Relaxed structures: amorphous Fe51Co38Zr11

A learned potential made each cell by melting and quenching, and DFT then relaxed it at 0 K.

A cell of the glass, with its volume free (38 Co, 51 Fe and 11 Zr atoms), relaxed in r2SCAN:
100
Lattice="10.8344 0 0 0 10.8344 0 0 0 10.8344" pbc="T T T"
Fe 6.403 3.138 0.109
Co 0.162 7.347 0.143
Co 5.852 9.546 0.178
Co 2.612 1.592 0.427
Co 0.446 2.271 0.396
Co 8.977 2.751 0.47
Zr 7.5 0.651 0.618
Fe 4.947 1.224 0.572
Fe 10.445 4.836 0.554
Fe 2.08 5.914 0.564
Zr 4.415 7.392 0.863
Fe 3.55 10.011 0.97
Co 4.019 4.276 1.128
Fe 8.875 6.616 1.306
Co 1.93 8.201 1.464
Co 10.079 0.66 1.621
Fe 6.247 5.571 1.641
Fe 1.613 3.916 1.799
Co 8.151 4.351 1.778
Fe 7.138 8.245 1.817
Co 10.45 8.939 1.818
Co 1.557 10.49 2.203
Co 0.49 6.441 2.369
Fe 3.625 1.058 2.528
Fe 5.574 10.157 2.538
Fe 10.084 3.133 2.659
Zr 5.953 2.587 2.837
Fe 8.579 10.108 2.827
Co 1.229 1.909 2.963
Fe 2.753 5.981 3.062
Fe 3.365 9.024 3.17
Fe 5.272 7.524 3.299
Co 9.633 5.443 3.428
Co 8.502 1.6 3.546
Fe 3.311 3.29 3.552
Co 7.42 6.299 3.573
Fe 9.562 7.947 3.745
Co 1.145 8.315 3.713
Fe 10.776 10.457 3.892
Fe 7.808 3.946 4
Fe 4.987 5.202 3.987
Fe 0.945 4.132 4.15
Fe 7.199 8.697 4.202
Co 6.76 0.204 4.423
Fe 2.326 0.308 4.39
Fe 4.653 1.16 4.866
Co 3.589 7.139 4.992
Co 4.808 9.532 4.956
Fe 10.658 2.011 5.12
Fe 0.503 6.325 5.055
Fe 2.791 4.898 5.421
Co 9.597 4.154 5.511
Co 5.91 7.132 5.499
Fe 8.582 6.746 5.649
Fe 2.312 8.975 5.566
Co 2.401 2.391 5.658
Fe 4.81 3.468 5.667
Zr 8.929 10.435 5.748
Fe 6.775 4.936 5.883
Fe 0.836 0.096 6.23
Fe 10.833 8.481 6.182
Zr 7.315 2.251 6.255
Co 6.947 8.931 6.513
Fe 3.329 0.061 6.639
Fe 5.785 0.024 6.892
Fe 0.723 4.143 6.851
Co 4.609 5.692 6.854
Co 4.445 8.575 7.059
Co 10.2 6.152 7.292
Zr 2.159 6.821 7.277
Co 4.402 1.974 7.411
Co 9.796 1.953 7.385
Fe 8.6 4.453 7.614
Co 3.058 3.933 7.655
Fe 8.879 8.358 7.704
Fe 1.826 9.489 7.948
Zr 6.877 6.578 8.047
Fe 10.366 10.316 8.125
Fe 5.857 3.881 8.163
Zr 1.512 1.707 8.333
Co 8.049 0.162 8.354
Co 0.153 8.049 8.741
Fe 6.464 9.289 8.804
Fe 6.046 1.311 9.075
Fe 7.996 2.575 9.101
Co 4.683 7.618 9.122
Fe 10.266 3.699 9.202
Zr 3.965 10.536 9.244
Co 0.862 5.736 9.267
Fe 3.405 5.546 9.367
Co 9.315 6.455 9.494
Fe 9.765 1.077 9.8
Fe 4.129 2.909 9.755
Co 2.333 7.872 9.843
Fe 1.859 3.781 10.131
Co 7.904 4.826 10.188
Fe 5.545 5.273 10.166
Zr 8.882 9.003 10.409
Co 6.951 7.243 10.529
Zr 0.98 10.196 10.524

A cell of the glass, with its volume free (38 Co, 51 Fe and 11 Zr atoms), relaxed in r2SCAN:
100
Lattice="10.8419 0 0 0 10.8419 0 0 0 10.8419" pbc="T T T"
Fe -0.001 1.96 0.01
Fe 1.991 3.528 0.234
Co 1.026 5.714 0.227
Co 10.815 10.4 0.246
Fe 8.977 5.861 0.267
Fe 0.28 7.951 0.26
Co 6.535 7.113 0.513
Fe 8.762 0.731 0.609
Co 2.364 0.977 0.615
Fe 8.496 3.334 0.773
Zr 4.279 8.879 0.807
Zr 4.214 5.375 0.921
Fe 6.03 2.833 1.182
Co 10.817 4.03 1.473
Fe 4.557 0.576 1.694
Fe 6.862 5.169 1.69
Co 6.948 9.427 1.71
Fe 2.247 7.331 1.807
Fe 3.682 2.816 2.16
Fe 8.347 7.27 2.178
Co 9.386 9.86 2.17
Fe 10.81 6.512 2.277
Fe 7.17 0.879 2.437
Co 1.497 2.308 2.366
Co 2.201 4.837 2.394
Zr 1.314 10.028 2.441
Fe 9.05 4.825 2.696
Fe 5.603 7.234 2.708
Zr 9.766 1.777 2.929
Fe 7.293 3.253 3.184
Co 5.077 4.445 3.306
Fe 3.529 8.756 3.613
Co 5.417 1.971 3.658
Fe 5.709 10.022 3.731
Fe 3.533 6.184 3.841
Fe 3.56 0.606 3.941
Fe 10.169 8.442 3.906
Co 7.014 5.665 4.002
Co 8.189 10.24 4.147
Zr 0.503 4.305 4.215
Fe 1.435 7.316 4.157
Fe 7.523 8.052 4.185
Fe 1.352 1.489 4.539
Co 9.47 6.309 4.483
Fe 3.334 3.246 4.621
Co 10.426 10.674 4.709
Fe 8.652 3.97 4.971
Co 5.332 7.773 5
Fe 7.702 1.493 5.056
Co 2.031 10.038 5.097
Fe 6.086 3.633 5.51
Fe 10.087 2.151 5.72
Co 4.836 5.632 5.736
Fe 5.463 1.139 5.85
Fe 2.295 5.417 5.917
Fe 4.282 9.817 5.851
Co 9.112 8.527 6.021
Fe 6.825 9.671 6.037
Fe 2.977 7.79 6.086
Co 0.234 6.648 6.16
Zr 7.673 6.214 6.434
Fe 0.506 8.959 6.41
Fe 1.41 3.004 6.517
Fe 3.168 1.16 6.56
Co 0.789 0.634 6.85
Fe 9.287 10.78 6.778
Co 10.143 4.498 6.863
Fe 8.002 2.901 7.029
Fe 3.704 3.772 6.997
Fe 5.536 7.745 7.349
Co 7.333 0.714 7.711
Co 2.394 10.003 7.69
Co 3.592 6.242 7.804
Fe 5.801 5.061 7.869
Fe 5.328 10.355 7.928
Co 7.868 8.98 8.028
Fe 10.331 2.379 8.238
Co 1.592 7.708 8.188
Zr 5.483 2.395 8.351
Zr 1.444 4.9 8.478
Zr 9.913 6.889 8.549
Co 10.771 9.397 8.684
Fe 2.422 2.299 8.788
Fe 8.233 4.559 8.758
Co 3.833 8.563 8.76
Co 7.323 6.704 9.121
Co 9.273 0.28 9.16
Co 1.04 0.539 9.253
Co 3.88 4.404 9.334
Co 8.23 2.31 9.545
Fe 3.686 0.171 9.598
Co 4.995 6.613 9.605
Fe 6.084 8.773 9.644
Fe 10.24 4.136 9.97
Co 2.655 6.966 10.131
Co 1.969 9.338 10.22
Co 6.39 4.545 10.291
Zr 6.371 0.435 10.495
Fe 4.172 2.474 10.64
Zr 8.607 8.806 10.579

A cell of the glass, with its volume free (38 Co, 51 Fe and 11 Zr atoms), relaxed in r2SCAN:
100
Lattice="10.8348 0 0 0 10.8348 0 0 0 10.8348" pbc="T T T"
Fe 10.198 5.593 0.097
Fe 8.711 0.378 0.195
Fe 4.764 7.836 0.203
Fe 3.972 2.685 0.531
Fe 9.206 3.156 0.466
Zr 9.072 8.376 0.623
Fe 1.967 0.827 0.74
Co 5.603 5.514 0.736
Co 0.259 10.108 0.807
Fe 1.756 6.324 0.899
Fe 2.507 8.86 0.983
Fe 6.863 3.513 1.247
Fe 8.168 5.759 1.37
Fe 5.793 1.156 1.492
Fe 10.592 1.811 1.8
Co 6.496 7.743 1.844
Co 3.246 4.807 1.895
Fe 0.547 4.387 2.114
Fe 7.225 10.096 2.148
Fe 4.831 9.588 2.219
Co 2.216 2.665 2.301
Fe 4.174 7.1 2.352
Co 3.583 0.735 2.466
Fe 7.939 1.633 2.463
Fe 10.377 6.451 2.489
Fe 9.58 10.49 2.538
Fe 0.403 8.724 2.848
Fe 6.415 5.597 2.974
Co 2.676 9.213 3.201
Fe 1.238 0.353 3.31
Zr 5.038 3.219 3.309
Fe 1.877 6.746 3.347
Zr 8.803 4.015 3.417
Zr 8.473 8.067 3.587
Co 5.752 0.789 3.851
Fe 0.536 2.872 4.084
Fe 2.322 4.445 4.062
Co 5.983 9.302 4.246
Fe 9.681 1.352 4.266
Fe 4.281 5.746 4.273
Fe 7.909 10.731 4.413
Fe 2.817 2.176 4.643
Co 0.058 5.184 4.639
Fe 6.265 7.107 4.83
Co 3.848 7.955 4.8
Co 10.644 7.405 4.933
Co 10.191 9.878 4.927
Fe 7.455 2.258 5.144
Co 8.485 6.036 5.172
Zr 3.6 10.578 5.246
Co 1.483 8.889 5.322
Co 6.328 4.668 5.408
Co 0.851 1.068 5.64
Fe 2.094 6.452 5.744
Co 3.834 4.252 5.993
Fe 7.771 9.012 6.038
Fe 5.021 2.279 6.051
Co 9.751 2.865 6.079
Fe 6.279 0.271 6.281
Fe 4.745 6.49 6.622
Fe 5.482 8.855 6.582
Zr 1.307 3.895 6.761
Fe 8.241 4.329 6.781
Co 2.83 1.732 6.987
Fe 10.303 6.038 6.959
Co 9.866 8.484 6.983
Zr 9.157 0.336 7.117
Fe 3.168 8.409 7.227
Co 1.357 10.4 7.384
Zr 7.353 6.826 7.465
Fe 7.089 2.349 7.646
Co 5.649 4.299 7.617
Co 0.404 1.839 7.927
Fe 2.967 5.846 7.921
Co 3.97 10.534 7.883
Co 1.032 7.883 7.971
Co 10.109 4.262 8.512
Fe 4.875 1.784 8.563
Co 3.415 3.648 8.595
Co 6.505 10.746 8.573
Co 5.386 8.512 8.842
Co 8.077 9.038 8.818
Co 9.068 2.217 9.04
Fe 5.179 6.12 9.136
Co 9.615 7.066 9.064
Co 2.451 1.347 9.236
Fe 1.022 5.817 9.166
Co 10.316 9.542 9.199
Zr 7.762 4.649 9.621
Fe 2.886 7.629 9.635
Fe 1.811 9.875 9.588
Co 5.437 3.69 9.905
Fe 0.019 0.951 10
Fe 6.893 1.769 10.218
Fe 7.072 7.165 10.281
Co 3.432 5.284 10.39
Zr 1.257 3.427 10.462
Co 0.608 7.894 10.521
Zr 4.308 10.627 10.484
Fe 6.687 9.619 10.761

A cell of the glass, with its volume free (38 Co, 51 Fe and 11 Zr atoms), relaxed in r2SCAN:
100
Lattice="10.8403 0 0 0 10.8403 0 0 0 10.8403" pbc="T T T"
Fe 6.248 3.798 0.102
Fe 6.464 8.131 0.198
Co 1.758 1.065 0.353
Zr 10.714 9.777 0.374
Co 2.851 9.857 0.526
Co 10.614 7.096 0.743
Co 5.179 10.165 0.822
Co 7.133 1.634 0.858
Fe 10.586 4.696 0.92
Zr 4.122 1.844 1.137
Zr 10.207 1.963 1.126
Co 1.891 5.787 1.129
Fe 7.788 10.26 1.138
Fe 4.118 4.643 1.225
Fe 8.28 3.877 1.39
Zr 4.171 7.371 1.351
Fe 8.427 7.991 1.541
Fe 6.683 5.871 1.553
Co 1.709 8.117 1.962
Fe 1.737 3.62 2.135
Fe 6.097 3.322 2.363
Co 9.087 5.956 2.414
Co 6.254 8.773 2.519
Fe 1.139 10.673 2.548
Fe 9.506 10.827 2.733
Fe 10.376 8.331 2.872
Fe 6.316 0.524 2.964
Zr 3.705 9.976 3.074
Fe 8.214 2.042 3.211
Co 10.006 3.801 3.167
Fe 0.5 5.974 3.179
Co 3.917 3.282 3.416
Fe 2.872 5.813 3.445
Co 2.231 1.674 3.485
Fe 5.286 5.362 3.487
Fe 7.69 4.6 3.84
Fe 7.339 7.103 3.763
Fe 8.303 9.35 3.956
Co 4.653 7.629 4.182
Fe 1.906 8.026 4.263
Fe 1.447 3.813 4.474
Fe 6.258 2.776 4.587
Co 0.201 9.674 4.556
Zr 10.598 1.55 4.662
Fe 6.002 9.628 4.776
Co 2.049 10.809 5.125
Fe 10.061 7.473 5.181
Co 7.639 0.534 5.341
Zr 4.562 1.114 5.29
Co 10.219 4.746 5.27
Co 8.531 3.006 5.51
Co 5.955 6.289 5.598
Zr 3.853 4.391 5.724
Fe 1.328 5.994 5.684
Co 3.762 9.369 5.809
Fe 8.352 5.866 5.881
Co 7.674 8.262 5.987
Fe 3.465 7.073 6.13
Fe 2.239 2.251 6.183
Fe 9.534 10.001 6.164
Fe 6.492 4.172 6.377
Fe 5.537 8.259 6.771
Fe 0.166 3.209 6.932
Zr 1.195 8.645 6.983
Fe 0.691 0.602 7.174
Fe 6.918 1.882 7.325
Co 3.055 0.145 7.392
Co 9.247 1.448 7.422
Co 5.419 10.683 7.542
Fe 10.479 5.835 7.551
Co 9.148 7.865 7.643
Fe 4.431 2.473 7.726
Fe 8.658 3.984 7.661
Fe 7.752 10.2 7.706
Co 7.082 6.111 7.751
Fe 4.677 5.716 7.901
Co 2.2 6.553 8.03
Fe 2.158 4.254 8.053
Co 10.116 10.043 8.495
Co 6.416 4.018 8.686
Fe 6.821 8.095 8.703
Fe 2.1 1.982 8.784
Zr 4.088 8.512 9.014
Co 10.804 7.826 9.216
Co 1.659 10.285 9.242
Fe 10.595 3.665 9.303
Co 10.745 1.347 9.396
Fe 3.937 0.522 9.572
Co 5.961 1.752 9.588
Co 4.162 3.631 9.735
Co 8.53 0.551 9.814
Co 8.385 2.902 9.839
Fe 0.81 5.721 9.766
Fe 6.432 10.304 9.757
Co 3.236 5.757 10.003
Fe 8.625 8.857 9.951
Zr 8.541 5.892 10.074
Fe 5.601 6.002 10.093
Fe 1.928 7.86 10.42
Co 1.826 3.522 10.623
